Relaxed surfaces of Sc3NbB6 (Amm2)

Miller indices refer to the conventional cell with roughly a = 3.1 Å, b = 3.5 Å, c = 19.8 Å. A slab's termination, or an adsorbate's site, needn't be the most stable one. Unless it was free, the lattice is the bulk crystal's, which may come from another functional.

A (001) slab (12 B, 2 Nb and 6 Sc atoms), relaxed in r2SCAN with the first 10 atoms held:
20
Lattice="3.1418 0 0 0 3.4844 0 0 0 32.9029" pbc="T T F"
B 0 1.742 11.964
Sc 1.571 0 12.909
B 0 1.742 13.808
B 1.571 1.742 14.782
Nb 0 0 15.487
Sc 1.571 1.742 17.416
B 0 0 18.312
B 1.571 0 19.218
Sc 0 1.742 20.131
B 1.571 0 21.029
Sc 1.571 0 7.518
B 0 1.742 8.379
B 1.571 1.742 9.258
Sc 0 0 10.166
B 1.571 1.742 11.075
B 0 0 21.924
Sc 1.571 1.742 22.884
B 0 0 23.77
B 1.571 0 24.716
Nb 0 1.742 25.397
